Relaxed surfaces of Sc4Ru3Ga (Im-3m)

Miller indices refer to the conventional cell with roughly a = 6.5 Å. A slab's termination, or an adsorbate's site, needn't be the most stable one. Unless it was free, the lattice is the bulk crystal's, which may come from another functional.

A (100) slab (4 Ga, 12 Ru and 16 Sc atoms), relaxed in r2SCAN:
32
Lattice="6.4548 0 0 0 6.4548 0 0 0 27.8095" pbc="T T F"
Sc 4.819 1.982 7.693
Sc 1.916 4.89 7.704
Ga 4.92 4.977 7.83
Ru 3.408 0.057 9.104
Ru 0 3.465 9.105
Ru 3.319 3.378 9.17
Sc 1.564 1.618 10.416
Sc 4.916 1.646 10.726
Sc 1.594 4.968 10.739
Sc 4.917 4.972 10.726
Ga 3.176 3.223 12.17
Ru 0.026 0.083 12.332
Ru 3.225 0.118 12.273
Ru 0.049 3.281 12.274
Sc 1.601 1.663 13.861
Sc 4.848 1.672 13.902
Sc 1.625 4.891 13.918
Sc 4.832 4.899 13.877
Ru 3.199 3.31 15.448
Ru 3.177 0.053 15.505
Ru 0 3.345 15.506
Ga 0.049 6.45 15.61
Sc 1.632 1.741 17.04
Sc 4.763 1.744 17.053
Sc 4.764 4.874 17.053
Sc 1.662 4.845 17.363
Ru 6.362 0.151 18.609
Ru 3.225 0.238 18.674
Ru 6.272 3.285 18.675
Ga 4.76 1.75 19.949
Sc 1.309 1.662 20.075
Sc 4.862 5.209 20.086

A (100) slab (8 Ga, 24 Ru and 32 Sc atoms), relaxed in r2SCAN with the first 32 atoms held:
64
Lattice="6.4548 0 0 0 12.9095 0 0 0 26.1958" pbc="T T F"
Sc 1.614 1.614 10.677
Sc 4.841 1.614 10.677
Sc 1.614 4.841 10.677
Sc 4.841 4.841 10.677
Sc 1.614 8.068 10.677
Sc 4.841 8.068 10.677
Sc 1.614 11.296 10.677
Sc 4.841 11.296 10.677
Ga 0 0 12.291
Ru 3.227 0 12.291
Ru 0 3.227 12.291
Ru 3.227 3.227 12.291
Ga 0 6.455 12.291
Ru 3.227 6.455 12.291
Ru 0 9.682 12.291
Ru 3.227 9.682 12.291
Sc 1.614 1.614 13.905
Sc 4.841 1.614 13.905
Sc 1.614 4.841 13.905
Sc 4.841 4.841 13.905
Sc 1.614 8.068 13.905
Sc 4.841 8.068 13.905
Sc 1.614 11.296 13.905
Sc 4.841 11.296 13.905
Ru 0 0 15.518
Ru 3.227 0 15.518
Ru 0 3.227 15.518
Ga 3.227 3.227 15.518
Ru 0 6.455 15.518
Ru 3.227 6.455 15.518
Ru 0 9.682 15.518
Ga 3.227 9.682 15.518
Sc 1.572 1.575 7.52
Sc 4.881 1.574 7.518
Sc 1.574 4.883 7.518
Sc 4.881 4.883 7.52
Sc 1.574 8.029 7.518
Sc 4.883 8.029 7.52
Sc 1.573 11.338 7.52
Sc 4.881 11.338 7.518
Ru 3.227 0.002 8.933
Ru 0 3.229 8.932
Ru 3.228 6.456 8.933
Ru 0 9.683 8.932
Ru 6.454 0.001 8.957
Ga 3.228 3.228 8.973
Ru 0.001 6.455 8.957
Ga 3.227 9.683 8.973
Sc 1.535 1.571 17.042
Sc 4.92 8.025 17.042
Sc 4.938 4.962 17.09
Sc 1.517 11.417 17.09
Sc 1.563 4.813 17.237
Sc 4.891 11.268 17.237
Sc 4.844 1.51 17.267
Sc 1.61 7.964 17.267
Ru 3.405 3.377 18.422
Ru 3.05 9.832 18.422
Ru 6.401 3.169 18.539
Ru 3.377 6.378 18.548
Ru 0.054 9.623 18.539
Ru 3.077 12.832 18.548
Ga 1.882 1.916 19.676
Ga 4.573 8.371 19.676

A (110) slab (3 Ga, 9 Ru and 12 Sc atoms), relaxed in r2SCAN with the first 8 atoms held:
24
Lattice="5.59 0 0 -1.8633 5.2703 0 0 0 26.3105" pbc="T T F"
Sc 0.932 1.318 12.014
Ru 3.727 1.318 12.014
Ru 0 3.953 12.014
Sc 2.795 3.953 12.014
Ga 0 0 14.296
Sc 2.795 0 14.296
Sc -0.932 2.635 14.296
Ru 1.863 2.635 14.296
Sc 0.881 1.246 7.4
Sc 2.846 4.024 7.4
Ru 3.663 1.363 7.647
Ru 0.064 3.908 7.647
Ga 1.863 2.635 9.638
Ru 0 0 9.708
Sc 2.795 0 9.756
Sc -0.932 2.635 9.756
Sc 0.926 1.31 16.576
Ru 3.713 1.327 16.599
Ru 0.014 3.943 16.599
Sc 2.8 3.96 16.576
Ru 0 0 18.748
Sc 2.795 0 18.764
Sc -0.932 2.635 18.764
Ga 1.863 2.635 18.882

A (310) slab (5 Ga, 15 Ru and 20 Sc atoms), relaxed in r2SCAN with the first 12 atoms held:
40
Lattice="6.4548 0 0 -3.2274 10.2059 0 0 0 25.1059" pbc="T T F"
Ru 0 1.021 11.532
Ru 3.227 1.021 11.532
Sc -1.614 6.124 11.532
Sc 1.614 6.124 11.532
Ga 0 4.082 12.553
Ru 3.227 4.082 12.553
Sc -1.614 9.185 12.553
Sc 1.614 9.185 12.553
Sc 1.614 2.041 13.574
Sc 4.841 2.041 13.574
Ru 0 7.144 13.574
Ru 3.227 7.144 13.574
Sc 4.922 3.867 7.743
Ga 1.61 4.111 7.828
Ru -0.023 9.033 7.801
Sc -1.522 7.135 8.506
Sc 1.483 7.1 8.453
Ru 0.07 2.267 8.591
Sc 4.747 0.085 9.439
Ru 3.248 5.119 9.421
Sc 1.676 0.052 9.468
Ru -0.015 5.127 9.509
Ga 3.197 8.227 10.431
Sc 1.68 3.036 10.491
Ru 0.007 8.159 10.535
Sc 4.806 3.022 10.58
Sc 4.804 5.146 14.55
Sc 1.67 5.136 14.616
Ru 0.031 0.005 14.662
Ga -0.043 10.124 14.705
Ru -0.008 3.068 15.62
Sc -1.648 8.066 15.639
Sc 1.626 8.108 15.586
Ru 3.254 3.06 15.699
Ru 0.065 6.025 16.546
Sc 4.871 1.029 16.584
Sc 1.63 1.112 16.668
Ru 0 9.281 17.137
Ga 1.592 4.135 17.273
Sc 4.977 4.303 17.396

A (211) slab (4 Ga, 12 Ru and 16 Sc atoms), relaxed in r2SCAN with the first 16 atoms held:
32
Lattice="5.59 0 0 0 9.1284 0 0 0 24.123" pbc="T T F"
Ru 1.863 2.282 10.085
Sc 4.658 2.282 10.085
Ru 1.863 6.846 10.085
Sc 4.658 6.846 10.085
Ru 0 0 11.403
Sc 2.795 0 11.403
Ga 0 4.564 11.403
Sc 2.795 4.564 11.403
Sc 0.932 2.282 12.72
Ru 3.727 2.282 12.72
Sc 0.932 6.846 12.72
Ru 3.727 6.846 12.72
Ga 1.863 0 14.038
Sc 4.658 0 14.038
Ru 1.863 4.564 14.038
Sc 4.658 4.564 14.038
Sc 2.776 2.523 7.528
Sc 2.776 6.605 7.528
Ru 5.521 2.135 7.705
Ru 5.521 6.993 7.705
Ga 4.092 0 8.105
Sc 0.824 4.564 8.69
Ru 3.674 4.564 8.794
Sc 1.126 0 8.896
Sc 2.821 2.284 15.327
Sc 2.821 6.845 15.327
Ru 0.008 2.317 15.376
Ru 0.008 6.812 15.376
Ru 3.436 0 16.294
Sc 0.984 4.564 16.536
Sc 0.751 0 16.664
Ga 3.847 4.564 16.658

A (321) slab (6 Ga, 18 Ru and 24 Sc atoms), relaxed in r2SCAN with the first 16 atoms held:
48
Lattice="5.59 0 0 -1.8633 13.9439 0 0 0 24.3881" pbc="T T F"
Sc 0.932 3.486 10.9
Ru 3.727 3.486 10.9
Ru 0 10.458 10.9
Sc 2.795 10.458 10.9
Ru 1.863 0.996 11.763
Sc 4.658 0.996 11.763
Sc 0.932 7.968 11.763
Ga 3.727 7.968 11.763
Ru 1.863 5.478 12.625
Sc 4.658 5.478 12.625
Sc 0.932 12.45 12.625
Ru 3.727 12.45 12.625
Ga 0 2.988 13.488
Sc 2.795 2.988 13.488
Sc -0.932 9.96 13.488
Ru 1.863 9.96 13.488
Sc 3.223 13.733 7.427
Sc 0.865 6.768 7.592
Ru 3.637 6.243 7.715
Ru 0.46 13.29 7.852
Ga 1.896 4.173 8.199
Sc 0.856 10.782 8.227
Sc 4.691 4.018 8.395
Ru 3.572 11.236 8.49
Sc -1.104 8.526 9.074
Ru 0.008 1.478 9.215
Sc 2.766 1.515 9.164
Ru 1.764 8.487 9.23
Ga 1.959 12.915 9.836
Ru -0.011 6.024 10.033
Sc 2.788 5.966 10.083
Sc -0.83 12.93 10.112
Sc 0.963 0.434 14.327
Ru 3.754 0.547 14.322
Sc 2.811 7.475 14.307
Ru 0.03 7.483 14.393
Sc 2.852 12.017 15.012
Sc 1.096 4.981 15.227
Ru 3.85 4.95 15.168
Sc 0.831 9.631 15.942
Ru 1.926 2.362 15.956
Ru 3.665 9.367 16.095
Sc 4.591 2.489 16.175
Ru 3.702 13.855 16.712
Sc 2.732 0.045 16.785
Sc -0.899 6.92 16.771
Ga 1.94 7.257 16.862
Ga -1.185 11.52 17.206

A (411) slab (7 Ga, 21 Ru and 28 Sc atoms), relaxed in r2SCAN with the first 24 atoms held:
56
Lattice="9.1284 0 0 -4.5642 9.6822 0 0 0 24.7891" pbc="T T F"
Ga 0 3.227 10.493
Ru 4.564 3.227 10.493
Sc -2.282 8.068 10.493
Sc 2.282 8.068 10.493
Sc 0 0.538 11.254
Sc 4.564 0.538 11.254
Ru -2.282 5.379 11.254
Ru 2.282 5.379 11.254
Sc 2.282 2.689 12.014
Sc 6.846 2.689 12.014
Ru 0 7.531 12.014
Ga 4.564 7.531 12.014
Ru 2.282 0 12.775
Ru 6.846 0 12.775
Sc 0 4.841 12.775
Sc 4.564 4.841 12.775
Ru 0 2.152 13.536
Ga 4.564 2.152 13.536
Sc -2.282 6.993 13.536
Sc 2.282 6.993 13.536
Ru 2.282 4.303 14.296
Ru 6.846 4.303 14.296
Sc 0 9.144 14.296
Sc 4.564 9.144 14.296
Ga 4.564 6.731 7.161
Sc -2.487 8.916 7.521
Sc 2.487 8.916 7.521
Ru 0 4.376 7.934
Sc 0 1.683 8.225
Ru -2.292 6.525 8.27
Ru 2.292 6.525 8.27
Sc 4.564 1.62 8.39
Ga 0 8.511 8.777
Sc 2.314 3.869 8.974
Sc 6.815 3.869 8.974
Ru 4.564 8.624 8.979
Ru 2.268 1.078 9.62
Ru 6.86 1.078 9.62
Sc 4.564 5.862 9.743
Sc 0 5.941 9.875
Sc 2.154 1.53 15.155
Sc 6.974 1.53 15.155
Ru 4.564 6.464 15.152
Ga 0 6.563 15.208
Sc 0 3.784 15.691
Sc 4.564 3.753 15.839
Ru -2.223 8.49 15.831
Ru 2.223 8.49 15.831
Ru 4.564 1.111 16.367
Sc -2.381 5.826 16.548
Sc 2.381 5.826 16.548
Ru 2.211 3.055 17.078
Ru 6.918 3.055 17.078
Sc 4.564 8.35 17.121
Ga 0 1.671 17.404
Sc 0 8.635 17.389
